Relaxed point defects in NdHfSbO6 (P312)

Each is one defect in a periodic cell, named by the atoms that it adds and removes. Nearby atoms may have rearranged, and its site needn't be the most stable one. Unless it was free, the lattice is the bulk crystal's, which may come from another functional.

O in place of one Hf atom (Hf7Nd8O49Sb8, charge -3, atomic moments summing to 0.9 μB), loosely relaxed in r2SCAN:
72
Lattice="0 0 10.0871 5.3777 9.3145 0 -5.3777 9.3145 0" pbc="T T T"
Nd -2.556 4.512 0.127
Nd 2.579 4.637 0.094
Nd 0.102 9.37 0.098
O -0.954 2.254 0.595
O -0.786 4.95 1.335
O -3.454 12.242 1.283
O 1.716 6.448 1.407
O -3.416 9.341 1.355
O -0.741 14.038 1.448
O 1.692 15.61 1.424
O -0.846 7.698 1.464
O 2.057 9.472 1.539
O -1.015 10.94 1.465
O 1.747 12.192 1.534
O -0.877 16.95 1.464
O 4.418 10.78 1.702
Sb 0.049 6.165 2.534
Hf -2.629 7.781 2.455
Sb -2.83 10.923 2.499
Hf -0.075 12.402 2.546
Sb 0.034 15.526 2.529
Hf 2.712 7.796 2.584
Sb 2.626 10.933 2.823
O 0.945 7.692 3.604
O -1.984 9.388 3.571
O -1.79 12.239 3.64
O 0.713 14.019 3.635
O -1.614 15.681 3.648
O 1.005 16.863 3.631
O 0.901 4.937 3.704
O -1.609 6.434 3.661
O -4.337 10.804 3.654
O 0.877 10.941 3.722
O 3.421 9.383 3.761
O 3.397 12.314 3.831
Nd 2.63 4.633 4.987
Nd -2.636 4.755 5.002
Nd -0.149 9.242 5.027
Nd -5.258 9.342 5.001
O -3.591 12.208 6.449
O -0.678 4.715 6.454
O 1.676 6.329 6.518
O -0.932 7.544 6.514
O -3.296 9.346 6.485
O 1.898 9.363 6.487
O 4.356 10.923 6.464
O -0.987 11.002 6.489
O 1.746 12.272 6.452
O -0.713 14.067 6.49
O 1.659 15.695 6.523
O -0.92 16.934 6.523
Hf 0.013 3.07 7.489
Sb 2.663 10.873 7.516
Sb 0.021 6.185 7.609
Hf 2.695 7.773 7.583
Sb -2.631 10.867 7.585
Hf 0.022 12.478 7.576
Sb -0.001 15.544 7.608
Hf -2.657 7.747 7.661
O 3.603 12.292 8.53
O -4.329 10.944 8.603
O 0.724 4.655 8.651
O -1.647 6.281 8.69
O 0.935 7.574 8.708
O -1.895 9.377 8.708
O 3.379 9.408 8.687
O 1.05 11.037 8.687
O -1.745 12.274 8.66
O 0.755 14.06 8.692
O -1.647 15.681 8.713
O 0.944 16.937 8.713
Nd -5.319 9.311 10.068

O in place of one Sb atom (Hf8Nd8O49Sb7, charge +1), loosely relaxed in r2SCAN:
72
Lattice="0 0 10.0871 5.3777 9.3145 0 -5.3777 9.3145 0" pbc="T T T"
Nd 5.342 9.297 0.007
O -3.557 9.215 1.191
O -0.9 7.567 1.273
O -0.783 4.723 1.373
O 1.685 6.253 1.417
O 2.013 9.3 1.441
O -0.903 16.726 1.371
O 4.315 10.995 1.463
O 1.612 12.089 1.455
O -0.643 13.867 1.459
O 1.749 15.523 1.472
O -3.545 12.229 1.638
O -0.91 10.407 2.006
Hf -2.691 7.957 2.291
Hf -0.175 3.202 2.492
Sb -0.024 6.264 2.466
Hf 2.763 7.682 2.49
Sb 0.09 15.436 2.538
Sb 2.657 10.799 2.579
O -3.046 11.469 2.749
Hf -0.055 12.276 2.674
O -1.374 9.54 3.113
O 0.629 4.735 3.597
O -1.615 6.488 3.599
O 1.036 7.513 3.618
O -4.363 7.596 3.567
O 3.502 9.32 3.602
O -4.153 11.246 3.61
O 3.578 12.259 3.634
O -2.005 12.418 3.551
O -1.574 15.601 3.643
O 0.71 13.908 3.694
O 1.082 10.948 3.77
Nd -2.61 4.834 5.028
Nd 2.514 4.842 5.107
Nd 0.035 9.144 5.068
Nd -0.014 18.447 5.109
O -3.385 9.358 6.427
O 1.952 9.41 6.432
O -1.008 10.965 6.404
O -0.819 14.05 6.448
O 1.593 15.694 6.424
O -0.671 4.691 6.472
O 1.562 6.44 6.486
O -1.006 7.506 6.492
O 4.359 7.583 6.451
O 4.398 10.954 6.454
O -3.571 12.269 6.465
O 1.816 12.348 6.454
Sb -2.654 10.859 7.541
Sb 2.706 10.92 7.516
Hf 0.003 12.421 7.452
Sb -0.046 15.526 7.53
Hf 0.043 3.08 7.576
Sb -0.051 6.182 7.64
Hf -2.72 7.756 7.629
Hf 2.619 7.828 7.605
O 3.676 6.367 8.644
O -1.906 9.36 8.623
O 1.046 11.057 8.621
O 0.636 14.038 8.642
O 0.865 16.901 8.63
O 0.791 4.708 8.679
O -1.746 6.237 8.673
O 0.873 7.606 8.704
O 3.336 9.411 8.653
O -4.305 10.966 8.655
O -1.7 12.203 8.681
O 3.666 12.236 8.662
Nd -2.522 14.052 10.036
Nd 0.052 9.365 10.074
Nd 2.542 13.863 10.069

O in place of one Sb atom (Hf8Nd8O49Sb7, charge +3, atomic moments summing to 1.6 μB), loosely relaxed in r2SCAN:
72
Lattice="0 0 10.0871 5.3777 9.3145 0 -5.3777 9.3145 0" pbc="T T T"
O -0.903 7.563 1.258
O -3.647 9.26 1.333
O -0.933 16.782 1.349
O -0.771 4.726 1.385
O 1.697 6.287 1.413
O 2.005 9.336 1.445
O 1.693 15.492 1.404
O 4.315 11.003 1.462
O 1.607 12.113 1.48
O -0.688 13.891 1.475
O -3.511 12.261 1.664
O -0.91 10.331 1.999
Hf -2.678 7.695 2.247
Hf -0.147 3.195 2.497
Sb 0.012 6.256 2.455
Hf 2.738 7.717 2.518
Sb 0.02 15.476 2.497
Sb 2.669 10.812 2.598
Hf 0.024 12.392 2.713
O -3.005 11.508 2.827
O -1.374 9.556 3.004
O -4.374 7.683 3.445
O -2.011 12.328 3.54
O 0.614 4.763 3.615
O -1.635 6.499 3.568
O 0.972 7.582 3.587
O 3.487 9.335 3.626
O 3.591 12.261 3.641
O -1.598 15.617 3.64
O -4.128 11.33 3.703
O 0.737 13.998 3.675
O 1.048 10.957 3.752
Nd -2.584 4.798 5.07
Nd 2.506 4.793 5.127
Nd 0.011 18.502 5.109
Nd 0.073 9.165 5.151
O 1.548 6.425 6.448
O 1.962 9.401 6.419
O -1.001 10.936 6.445
O 1.806 12.344 6.44
O -0.809 14.052 6.439
O 1.61 15.704 6.42
O -0.987 16.912 6.437
O -0.659 4.665 6.471
O -0.997 7.513 6.509
O -3.366 9.358 6.458
O 4.407 10.937 6.461
O -3.551 12.246 6.506
Hf 2.641 7.778 7.541
Sb 2.701 10.922 7.485
Hf -0.012 12.436 7.464
Sb -0.027 15.528 7.524
Hf 0.068 3.063 7.588
Sb -0.056 6.16 7.631
Hf -2.725 7.751 7.646
Sb -2.643 10.837 7.595
O 3.263 9.386 8.643
O 1.065 11.069 8.615
O 0.662 14.041 8.634
O -1.694 15.676 8.623
O 0.852 16.921 8.643
O 0.783 4.698 8.68
O -1.742 6.221 8.672
O 0.905 7.565 8.675
O -1.931 9.339 8.722
O -4.313 10.939 8.7
O -1.691 12.196 8.706
O 3.685 12.181 8.668
Nd 0.172 9.307 9.964
Nd 5.168 9.326 9.998
Nd 2.583 13.804 10.019
Nd -2.554 14.053 10.024

O in place of one Sb atom (Hf8Nd8O49Sb7, charge -1), loosely relaxed in r2SCAN:
72
Lattice="0 0 10.0871 5.3777 9.3145 0 -5.3777 9.3145 0" pbc="T T T"
Nd 2.679 13.98 0.102
O -3.192 9.472 1.252
O -1.363 11.159 1.282
O -3.551 11.935 1.319
O -0.65 4.624 1.357
O 1.703 6.288 1.395
O -3.706 6.458 1.355
O -0.881 7.577 1.408
O 1.904 9.341 1.39
O 4.316 10.943 1.418
O 1.637 12.214 1.36
O -0.748 14.079 1.432
O -0.936 16.955 1.401
O -2.682 10.931 1.832
Sb 0.009 6.123 2.455
Hf 2.678 7.758 2.528
Sb 2.598 10.888 2.453
Sb 0.059 15.591 2.475
Hf -2.569 7.913 2.643
Hf 0.018 2.93 2.675
Hf -0.17 12.484 2.687
O -1.661 6.23 3.532
O 0.933 10.967 3.548
O 3.52 12.288 3.546
O 0.822 14.086 3.546
O 0.771 4.639 3.553
O 0.95 7.473 3.614
O -4.406 7.666 3.572
O 3.304 9.404 3.607
O -1.582 15.721 3.621
O 0.776 1.655 3.823
O -1.806 9.198 3.78
O -1.637 12.476 3.852
Nd -2.675 4.679 5.018
Nd 2.679 4.69 5.023
Nd 0.011 9.292 5.017
Nd 5.34 9.317 5.021
O -0.711 4.723 6.469
O 1.633 6.386 6.505
O -0.95 7.579 6.483
O -3.462 9.379 6.504
O 2.019 9.387 6.491
O -1.011 10.951 6.504
O 4.354 11.014 6.497
O -3.601 12.291 6.512
O 1.764 12.255 6.467
O -0.722 14.029 6.488
O 1.651 15.646 6.463
O -0.96 16.863 6.495
Hf 0.012 3.123 7.58
Sb -0.018 6.22 7.588
Hf -2.707 7.772 7.559
Hf 2.69 7.782 7.568
Sb -2.691 10.874 7.555
Sb 2.703 10.896 7.586
Hf 0.003 12.409 7.552
Sb 0.005 15.512 7.578
O 0.748 4.74 8.675
O -1.674 6.335 8.683
O 0.917 7.614 8.693
O -1.961 9.373 8.658
O 3.431 9.389 8.691
O -4.343 10.997 8.683
O 1.03 10.968 8.663
O -1.751 12.247 8.668
O 3.622 12.272 8.689
O 0.719 14.022 8.684
O -1.66 15.651 8.697
O 0.913 16.909 8.663
Nd -2.607 14.032 10.038
Nd -0.009 9.249 10.05
Nd 5.327 9.33 10.058

O in place of one Sb atom (Hf8Nd8O49Sb7, charge -3), loosely relaxed in r2SCAN:
72
Lattice="0 0 10.0871 5.3777 9.3145 0 -5.3777 9.3145 0" pbc="T T T"
Nd 0.266 9.226 0.035
Nd -2.645 4.66 0.094
O 1.61 2.801 1.101
O -3.642 9.577 1.265
O -0.605 10.779 1.286
O 1.591 15.699 1.342
O -0.671 4.723 1.424
O 1.599 6.511 1.385
O -1.01 7.66 1.4
O 2.25 9.345 1.404
O -0.83 13.91 1.444
O -1.062 16.738 1.386
O -0.869 1.615 1.547
O 1.907 12.255 1.451
O -3.295 10.926 1.851
Hf -0.075 12.203 2.437
Sb -0.056 6.281 2.489
Hf -2.767 7.955 2.474
Sb -0.029 15.43 2.49
Hf 0.172 3.063 2.643
Sb 2.806 10.882 2.565
Hf 2.698 7.758 2.735
O 0.858 4.835 3.504
O -1.749 6.335 3.516
O 0.822 14.013 3.522
O 0.82 16.914 3.501
O -1.695 3.007 3.61
O 0.825 7.729 3.578
O 1.161 10.926 3.615
O -1.7 15.508 3.618
O 3.569 9.363 3.671
O -2.398 9.148 3.917
O -1.296 11.995 3.958
O 0.98 2.239 4.192
Nd -4.945 9.47 4.934
Nd -0.404 9.679 4.876
Nd -2.693 13.476 4.929
Nd 2.648 14.001 4.948
O 1.683 6.207 6.34
O -0.733 4.65 6.438
O 1.828 9.417 6.359
O -0.855 16.988 6.379
O -3.674 6.382 6.459
O -0.933 7.592 6.456
O 4.337 10.966 6.457
O 1.708 12.316 6.467
O -0.721 14.048 6.483
O -3.325 9.419 6.636
O -1.08 11.045 6.671
O -3.573 12.234 6.72
Hf 2.656 7.766 7.226
Sb 0.029 6.164 7.468
Sb 2.628 10.874 7.467
Sb 0.019 15.592 7.501
Hf -0.034 3.054 7.61
Hf -2.621 7.766 7.647
Hf -0.017 12.492 7.674
Sb -2.683 10.872 7.851
O 1.044 7.476 8.539
O 3.269 9.326 8.54
O 3.718 6.445 8.562
O 1.037 11.018 8.649
O 0.71 4.692 8.658
O -1.603 6.286 8.654
O -4.454 10.883 8.746
O 3.58 12.192 8.675
O 0.727 14.124 8.692
O 0.927 16.948 8.653
O -1.877 9.337 8.802
O -1.761 12.34 8.832
Nd 2.689 4.956 10.038
Nd 5.026 9.201 10.061

O in place of one Sb atom (Hf8Nd8O49Sb7, charge -5), loosely relaxed in r2SCAN:
72
Lattice="0 0 10.0871 5.3777 9.3145 0 -5.3777 9.3145 0" pbc="T T T"
Nd 2.659 4.927 0.038
Nd -2.675 4.632 0.093
Nd 0.275 9.165 0.068
Nd 5.132 9.152 0.064
O -3.698 12.222 0.993
O -3.804 9.137 1.254
O -0.638 10.723 1.304
O -0.699 4.801 1.426
O 1.512 6.598 1.413
O 2.288 9.333 1.398
O 1.895 12.215 1.439
O -0.669 13.851 1.369
O 1.627 15.533 1.423
O -1.089 16.631 1.391
O -0.858 1.701 1.474
O -1.038 7.696 1.472
O 2.166 3.861 2.063
Hf -2.873 7.963 2.429
Hf -0.063 12.149 2.434
Hf 0.231 3.169 2.508
Sb 2.86 10.879 2.549
Sb -0.027 15.341 2.51
Sb -0.116 6.327 2.583
Hf 2.699 7.734 2.734
O -1.667 3.004 3.584
O -1.793 6.338 3.588
O 0.835 7.78 3.625
O 3.644 9.345 3.617
O 1.201 10.877 3.587
O 0.775 13.93 3.598
O -1.767 15.402 3.573
O 0.761 16.808 3.56
O 0.582 4.908 3.74
O 1.038 2.205 4.008
O -2.496 9.114 3.982
O -1.234 11.872 3.999
Nd -0.45 9.653 4.829
Nd -2.777 13.36 4.768
Nd -2.681 4.663 4.92
Nd -4.853 9.478 4.854
O 1.674 6.193 6.338
O 1.857 9.38 6.335
O -0.847 16.94 6.339
O -0.764 4.629 6.489
O -3.648 6.343 6.461
O -0.946 7.568 6.465
O 4.364 10.957 6.452
O 1.725 12.26 6.455
O -0.702 13.996 6.452
O -3.357 9.393 6.676
O -1.074 10.978 6.678
O -3.596 12.163 6.656
Hf 2.686 7.73 7.226
Sb 0.036 6.153 7.469
Sb 2.648 10.822 7.463
Sb 0.021 15.546 7.468
Hf -0.029 3.034 7.628
Hf -0.005 12.453 7.636
Hf -2.629 7.739 7.666
Sb -2.678 10.854 7.858
O 1.044 7.473 8.535
O 3.296 9.287 8.518
O -1.644 15.719 8.533
O 0.728 4.682 8.643
O 1.042 10.97 8.643
O 0.93 16.879 8.641
O -1.588 6.281 8.681
O 3.581 12.163 8.668
O 0.758 14.075 8.653
O -1.864 9.315 8.804
O -4.421 10.917 8.792
O -1.752 12.337 8.792

O in place of one Sb atom (Hf8Nd8O49Sb7, charge -7), loosely relaxed in r2SCAN:
72
Lattice="0 0 10.0871 5.3777 9.3145 0 -5.3777 9.3145 0" pbc="T T T"
Nd -0.157 18.302 0.048
O 0.77 3.185 0.132
Nd 0.205 9.225 0.057
Nd 2.575 14.025 0.121
Nd 2.649 4.638 0.21
O -3.738 9.249 1.269
O -0.644 10.833 1.291
O -0.864 4.834 1.441
O 2.183 9.27 1.442
O 1.916 12.201 1.431
O -0.866 1.51 1.457
O 1.495 6.486 1.467
O -1.045 7.72 1.473
O -0.58 13.895 1.468
O 1.591 15.652 1.461
O -1.074 16.64 1.492
Hf 0.296 3.145 2.189
O -3.162 13.069 2.227
Hf -2.865 8.063 2.49
Sb 2.87 10.824 2.516
Hf -0.027 12.186 2.501
Sb -0.184 6.309 2.582
Sb 0.016 15.388 2.646
Hf 2.672 7.67 2.751
O -1.631 2.924 3.519
O -1.852 6.391 3.605
O 0.805 7.725 3.642
O 1.228 10.87 3.584
O 0.769 16.934 3.631
O 0.376 4.823 3.715
O 3.566 9.296 3.669
O 0.903 13.968 3.659
O -1.737 15.41 3.662
O 0.957 2.141 3.873
O -2.293 9.202 3.933
O -1.169 11.895 4.067
Nd -2.937 13.232 4.615
Nd -0.337 9.62 4.844
Nd -2.398 4.57 4.938
Nd -5.05 9.644 4.964
O 1.72 6.366 6.262
O -0.939 7.501 6.361
O 1.984 9.457 6.372
O -0.801 16.969 6.407
O -3.289 9.263 6.534
O 1.747 12.295 6.487
O -0.758 13.969 6.504
O 1.722 15.516 6.473
O -0.934 1.736 6.608
O -0.654 4.562 6.633
O -1.031 10.901 6.666
O -3.644 12.092 6.727
Hf 2.723 7.789 7.315
Sb 0.113 6.188 7.41
Sb 2.732 10.909 7.531
Sb -0.001 15.495 7.488
Hf -2.61 7.627 7.569
Hf -0.027 12.414 7.616
Sb -2.677 10.719 7.759
Hf 0.15 3.084 8.189
O 1.031 4.907 8.536
O 0.985 7.633 8.47
O 3.335 9.355 8.611
O -4.412 10.529 8.64
O -1.619 15.777 8.607
O -1.533 6.26 8.654
O -1.843 9.208 8.728
O 1.075 10.996 8.661
O 0.674 14.017 8.703
O 1.019 16.757 8.657
O -1.76 12.167 8.802
O 3.572 12.269 8.771

O in place of one Sb atom (Hf8Nd8O49Sb7, charge +2, atomic moments summing to 0.8 μB), loosely relaxed in r2SCAN:
72
Lattice="0 0 10.0871 5.3777 9.3145 0 -5.3777 9.3145 0" pbc="T T T"
Nd 5.353 9.334 0.007
O -3.555 9.216 1.219
O -0.912 7.582 1.264
O -0.786 4.724 1.378
O 1.667 6.271 1.412
O 1.968 9.334 1.449
O 1.663 15.482 1.409
O -0.94 16.76 1.363
O 4.298 11.017 1.466
O 1.587 12.116 1.492
O -0.7 13.877 1.497
O -3.529 12.241 1.678
O -0.911 10.347 2.038
Hf -2.765 7.808 2.182
Hf -0.185 3.212 2.512
Sb -0.035 6.276 2.458
Hf 2.725 7.709 2.485
Sb 0.018 15.465 2.53
Sb 2.65 10.808 2.591
O -3.058 11.476 2.784
Hf -0.001 12.387 2.754
O -1.379 9.569 3.033
O 0.99 16.893 3.541
O 0.611 4.763 3.607
O -1.647 6.501 3.568
O 0.978 7.57 3.593
O 3.478 9.33 3.613
O -4.147 11.272 3.647
O 3.563 12.271 3.644
O -1.996 12.359 3.581
O -1.624 15.619 3.644
O 0.716 13.974 3.714
O 1.048 10.943 3.767
Nd -2.58 4.857 5.05
Nd 2.506 4.834 5.118
Nd -0.001 18.442 5.097
Nd 0.104 9.14 5.156
O -3.368 9.357 6.422
O 1.975 9.398 6.444
O -0.982 10.955 6.4
O -0.805 14.046 6.442
O 1.6 15.695 6.426
O -0.645 4.681 6.459
O 1.564 6.458 6.471
O -1.001 7.495 6.49
O 4.416 10.938 6.453
O -3.549 12.264 6.464
O 1.836 12.34 6.45
O -1.002 16.891 6.453
Hf 0.017 12.425 7.448
Sb -2.631 10.853 7.536
Sb 2.729 10.918 7.514
Sb -0.032 15.517 7.536
Hf 0.067 3.065 7.564
Sb -0.046 6.169 7.632
Hf -2.723 7.754 7.629
Hf 2.659 7.805 7.613
O -1.885 9.352 8.619
O 1.07 11.057 8.62
O 0.661 14.03 8.64
O -1.695 15.651 8.645
O 0.868 16.903 8.636
O 0.797 4.703 8.67
O -1.736 6.23 8.668
O 0.892 7.586 8.693
O 3.332 9.401 8.663
O -4.278 10.969 8.656
O -1.679 12.193 8.679
O 3.694 12.221 8.662
Nd 0.1 9.316 9.985
Nd 2.571 13.818 10.039
Nd -2.55 14.032 10.033

O in place of one Sb atom (Hf8Nd8O49Sb7, charge -2, atomic moments summing to 0.9 μB), loosely relaxed in r2SCAN:
72
Lattice="0 0 10.0871 5.3777 9.3145 0 -5.3777 9.3145 0" pbc="T T T"
Nd 0.243 9.213 0.008
Nd -2.649 4.666 0.078
O -0.672 10.848 1.217
O -3.569 9.543 1.322
O -3.696 11.889 1.254
O -0.648 4.73 1.413
O 1.618 6.499 1.39
O -0.991 7.659 1.432
O 2.216 9.338 1.389
O 1.878 12.253 1.442
O -0.847 13.922 1.437
O 1.602 15.673 1.365
O -1.058 16.747 1.375
O -0.901 1.643 1.511
O -3.015 10.777 1.762
Hf -0.081 12.23 2.447
Sb -0.019 6.272 2.497
Sb 2.778 10.872 2.541
Sb -0.038 15.43 2.48
Hf -2.721 7.832 2.58
Hf 0.079 3.091 2.673
Hf 2.702 7.764 2.731
O 0.867 4.813 3.518
O -1.714 6.274 3.545
O 0.798 14.007 3.526
O 0.811 16.907 3.506
O 0.843 7.71 3.595
O 3.562 9.377 3.65
O 1.127 10.907 3.584
O 3.641 12.313 3.621
O -1.697 15.518 3.618
O -1.324 11.997 3.929
O 0.992 2.119 4.035
O -2.361 9.098 3.954
Nd -4.965 9.45 4.948
Nd -0.389 9.669 4.916
Nd -2.653 13.517 4.931
Nd 2.607 13.981 4.995
O 1.687 6.214 6.345
O -0.754 4.675 6.449
O 1.822 9.432 6.356
O 4.319 10.991 6.447
O -0.855 16.996 6.366
O -3.662 6.402 6.466
O -0.914 7.626 6.481
O 1.676 12.319 6.472
O -0.717 14.067 6.487
O -3.332 9.424 6.64
O -1.097 11.078 6.67
O -3.621 12.216 6.655
Hf 2.657 7.782 7.207
Sb 0.033 6.178 7.476
Sb 2.618 10.889 7.466
Sb 0.03 15.614 7.498
Hf -0.051 3.075 7.605
Hf -2.613 7.788 7.662
Hf -0.035 12.505 7.699
Sb -2.71 10.896 7.827
O 3.27 9.342 8.53
O 3.737 6.502 8.561
O 1.064 7.482 8.552
O 0.724 4.699 8.652
O -1.591 6.311 8.672
O 1.023 11.02 8.651
O 3.562 12.21 8.668
O 0.713 14.144 8.701
O 0.93 16.968 8.66
O 0.917 1.602 8.762
O -1.901 9.376 8.817
O -1.812 12.38 8.815
Nd 2.725 5.047 9.989
Nd 4.996 9.216 10.027

O in place of one Sb atom (Hf8Nd8O49Sb7, charge -4, atomic moments summing to 0.9 μB), loosely relaxed in r2SCAN:
72
Lattice="0 0 10.0871 5.3777 9.3145 0 -5.3777 9.3145 0" pbc="T T T"
Nd 0.242 9.206 0.048
Nd 5.145 9.138 0.057
Nd 2.697 13.933 0.098
O 1.539 2.989 0.936
O -3.788 9.173 1.26
O -0.68 10.76 1.279
O -0.727 4.746 1.448
O 1.543 6.475 1.426
O -1.022 7.674 1.447
O 2.242 9.29 1.406
O -0.685 13.849 1.368
O 1.618 15.542 1.406
O -1.108 16.596 1.363
O -0.886 1.653 1.522
O 1.894 12.188 1.454
O -3.18 12.964 1.953
Hf -2.861 7.962 2.412
Hf -0.077 12.151 2.443
Sb -0.023 15.336 2.51
Hf 0.11 3.102 2.638
Sb -0.117 6.291 2.554
Sb 2.812 10.826 2.563
Hf 2.692 7.698 2.734
O 0.763 16.807 3.54
O -1.771 6.309 3.583
O 0.831 7.73 3.611
O 3.606 9.308 3.636
O 1.15 10.843 3.592
O 3.664 12.269 3.634
O 0.79 13.929 3.589
O -1.752 15.389 3.585
O 0.654 4.858 3.674
O 1.013 2.159 4.041
O -2.473 9.08 3.982
O -1.3 11.952 3.967
Nd -2.704 4.684 4.946
Nd -4.869 9.417 4.885
Nd -0.454 9.604 4.863
Nd -2.736 13.442 4.869
O 1.703 6.201 6.342
O 1.844 9.411 6.337
O -0.834 16.972 6.325
O -3.632 6.377 6.442
O -0.712 14.031 6.45
O -0.729 4.643 6.482
O -0.904 7.587 6.478
O 4.365 10.969 6.46
O 1.728 12.292 6.464
O -3.326 9.404 6.669
O -1.076 11.02 6.665
O -3.591 12.189 6.674
Hf 2.687 7.778 7.204
Sb 0.046 15.578 7.444
Sb 0.061 6.156 7.484
Sb 2.651 10.851 7.466
Hf -0.028 3.043 7.638
Hf -0.002 12.475 7.639
Hf -2.596 7.753 7.673
Sb -2.674 10.873 7.857
O 1.081 7.471 8.547
O 3.299 9.312 8.516
O -1.61 15.783 8.516
O 1.041 11.002 8.642
O 0.741 14.109 8.648
O 0.953 16.901 8.627
O 0.771 4.689 8.655
O -1.572 6.282 8.682
O 3.585 12.186 8.678
O -1.853 9.339 8.8
O -4.416 10.914 8.793
O -1.754 12.36 8.807
Nd 2.783 5.061 10.036

O in place of one Sb atom (Hf8Nd8O49Sb7, charge -6, atomic moments summing to 0.9 μB), loosely relaxed in r2SCAN:
72
Lattice="0 0 10.0871 5.3777 9.3145 0 -5.3777 9.3145 0" pbc="T T T"
O 0.72 3.139 0.026
Nd 5.157 8.974 0.079
Nd 0.254 9.216 0.062
Nd 2.588 13.992 0.119
Nd 2.715 4.729 0.189
O -3.774 9.218 1.279
O -0.651 10.792 1.294
O -0.764 4.784 1.385
O 2.246 9.267 1.442
O 1.924 12.178 1.441
O -0.576 13.863 1.446
O -0.838 1.532 1.498
O 1.519 6.503 1.453
O -1.035 7.709 1.469
O 1.599 15.617 1.46
O -1.085 16.594 1.481
O -3.182 13.03 2.134
Hf 0.298 3.122 2.302
Hf -2.867 8.027 2.468
Hf -0.027 12.149 2.487
Sb -0.156 6.294 2.557
Sb 2.878 10.822 2.55
Sb 0.013 15.351 2.631
Hf 2.683 7.672 2.775
O -1.642 2.94 3.55
O -1.83 6.353 3.565
O 0.808 7.716 3.634
O 1.217 10.838 3.588
O 0.769 16.88 3.618
O 0.428 4.82 3.698
O 3.6 9.289 3.676
O 0.878 13.935 3.659
O -1.745 15.376 3.651
O 0.978 2.159 3.93
O -2.404 9.16 3.979
O -1.193 11.86 4.042
Nd -2.893 13.256 4.623
Nd -0.396 9.611 4.837
Nd -2.464 4.598 4.942
Nd -4.964 9.565 4.934
O 1.701 6.349 6.278
O -0.968 7.538 6.382
O 1.983 9.455 6.353
O -0.806 16.969 6.39
O 1.755 12.297 6.474
O -0.744 13.979 6.492
O 1.724 15.565 6.482
O -0.911 1.73 6.607
O -0.665 4.598 6.603
O -3.343 9.323 6.631
O -1.043 10.929 6.667
O -3.622 12.125 6.737
Hf 2.72 7.791 7.29
Sb 0.089 6.22 7.422
Sb 2.731 10.897 7.511
Sb 0 15.512 7.484
Hf -2.626 7.667 7.627
Hf -0.003 12.429 7.61
Sb -2.655 10.771 7.808
Hf 0.103 3.118 8.027
O 0.988 7.646 8.465
O 0.953 4.915 8.587
O 3.337 9.349 8.595
O 1.078 10.996 8.649
O -1.628 15.772 8.596
O -1.551 6.277 8.668
O 3.562 12.273 8.735
O 0.697 14.035 8.691
O 0.984 16.794 8.667
O -1.831 9.249 8.76
O -4.384 10.66 8.774
O -1.74 12.223 8.822

Nd in place of one O atom (Hf8Nd9O47Sb8, charge +1), loosely relaxed in r2SCAN:
72
Lattice="0 0 10.0871 5.3777 9.3145 0 -5.3777 9.3145 0" pbc="T T T"
Nd -2.668 4.721 0.005
Nd 2.67 4.988 0.031
Nd 0.294 9.056 0.073
Nd -2.708 10.606 0.275
O -1.902 8.56 1.085
O -0.639 11.064 1.064
O 1.773 3.192 1.28
O 1.685 6.574 1.346
O -0.762 1.523 1.446
O -0.77 4.628 1.374
O 2.235 9.342 1.353
O 1.943 12.273 1.401
O -0.721 14.008 1.434
O -0.958 16.756 1.436
O 1.703 15.607 1.486
Hf 0.122 3.188 2.417
Hf 0.091 12.351 2.364
Sb -0.05 6.277 2.527
Sb 2.851 10.874 2.466
Sb 0.044 15.475 2.555
Hf -2.596 7.603 2.7
Hf 2.712 7.734 2.679
Sb -2.693 10.697 3.151
O 0.817 4.819 3.531
O 1.143 10.944 3.51
O 0.886 17.075 3.483
O -1.632 2.894 3.582
O 3.473 9.387 3.626
O 0.756 13.985 3.613
O -1.522 12.123 3.747
O -1.606 15.604 3.682
O -1.828 6.179 3.837
O 1.056 7.66 3.777
O 1.013 1.924 3.98
O -1.95 9.111 4.042
Nd 2.673 13.767 5.026
Nd -2.656 13.912 5.006
Nd 0.157 9.406 5.052
Nd 5.263 9.363 5.07
O -3.458 9.316 6.347
O -1.083 11.115 6.346
O 1.69 6.174 6.445
O 2.033 9.339 6.404
O -0.881 16.902 6.439
O 1.64 2.955 6.452
O -0.782 4.625 6.516
O -0.828 7.576 6.458
O 4.254 10.979 6.532
O 1.602 12.17 6.501
O 1.692 15.58 6.462
O -0.81 14.051 6.571
Sb -2.748 10.848 7.304
Hf 2.676 7.681 7.384
Sb -0.001 6.128 7.525
Hf -2.625 7.73 7.454
Sb 2.578 10.858 7.586
Sb 0.06 15.534 7.565
Hf -0.065 3.055 7.671
Hf -0.101 12.416 7.675
O -1.909 9.425 8.46
O 1.022 7.429 8.618
O -4.367 7.613 8.643
O -4.374 10.81 8.609
O 0.902 10.871 8.647
O 0.696 4.662 8.693
O -1.624 6.362 8.654
O 3.141 9.293 8.658
O -1.925 12.176 8.659
O 3.541 12.166 8.729
O 0.681 14.019 8.703
O -1.546 15.875 8.715
Nd 4.86 8.98 9.962
